Relaxed structures: Mo4MnGaSe8

Biaxial strain was applied to Mo4MnGaSe8 in the (111) plane. Positive strain is tensile. Indices refer to the conventional cell of the ordered crystal (F-43m). The atoms and the rest of the lattice relaxed, so that the only stress is the imposed one.

Mo4MnGaSe8 (F-43m), spin-polarized, relaxed in PBEsol (VASP):
{"group": "F-43m", "cell": {"a": 10.43}, "sites": [["Ga", "4d", 0.25, 0.25, 0.75], ["Mn", "4a", 0, 0, 0], ["Mo", "16e", 0.1481, 0.1481, 0.3519], ["Se", "16e", 0.1118, 0.1118, 0.6118], ["Se", "16e", 0.1224, 0.1224, 0.1224]]}

Mo4MnGaSe8 (F-43m), -1% biaxial strain in the (111) plane, spin-polarized, relaxed in PBEsol (VASP):
{"group": "R3m", "cell": {"a": 7.301, "c": 18.257}, "sites": [["Ga", "3a", 0, 0, 0.2509], ["Mn", "3a", 0, 0, 0.9971], ["Mo", "3a", 0, 0, 0.6486], ["Mo", "9b", 0.1968, 0.3936, 0.4506], ["Se", "3a", 0, 0, 0.388], ["Se", "3a", 0, 0, 0.8766], ["Se", "9b", 0.1714, 0.3428, 0.7079], ["Se", "9b", 0.1844, 0.3689, 0.2044]]}

Mo4MnGaSe8 (F-43m), -2% biaxial strain in the (111) plane, spin-polarized, relaxed in PBEsol (VASP):
{"group": "R3m", "cell": {"a": 7.228, "c": 18.453}, "sites": [["Ga", "3a", 0, 0, 0.2517], ["Mn", "3a", 0, 0, 0.9943], ["Mo", "3a", 0, 0, 0.6491], ["Mo", "9b", 0.1961, 0.3922, 0.4506], ["Se", "3a", 0, 0, 0.3877], ["Se", "3a", 0, 0, 0.8756], ["Se", "9b", 0.1726, 0.3451, 0.7084], ["Se", "9b", 0.1846, 0.3692, 0.2049]]}

Mo4MnGaSe8 (F-43m), -3% biaxial strain in the (111) plane, spin-polarized, relaxed in PBEsol (VASP):
{"group": "R3m", "cell": {"a": 7.154, "c": 18.654}, "sites": [["Ga", "3a", 0, 0, 0.2526], ["Mn", "3a", 0, 0, 0.9917], ["Mo", "3a", 0, 0, 0.6495], ["Mo", "9b", 0.1953, 0.3907, 0.4506], ["Se", "3a", 0, 0, 0.3875], ["Se", "3a", 0, 0, 0.8747], ["Se", "9b", 0.1737, 0.3475, 0.7089], ["Se", "9b", 0.1848, 0.3696, 0.2053]]}

Mo4MnGaSe8 (F-43m), -3% biaxial strain in the (111) plane, other dimensions held, spin-polarized, relaxed in PBEsol (VASP):
{"group": "R3m", "cell": {"a": 7.154, "c": 18.065}, "sites": [["Ga", "3a", 0, 0, 0.2515], ["Mn", "3a", 0, 0, 0.9956], ["Mo", "3a", 0, 0, 0.648], ["Mo", "9b", 0.1952, 0.3904, 0.4508], ["Se", "3a", 0, 0, 0.3873], ["Se", "3a", 0, 0, 0.8769], ["Se", "9b", 0.1732, 0.3465, 0.7079], ["Se", "9b", 0.1841, 0.3681, 0.2048]]}
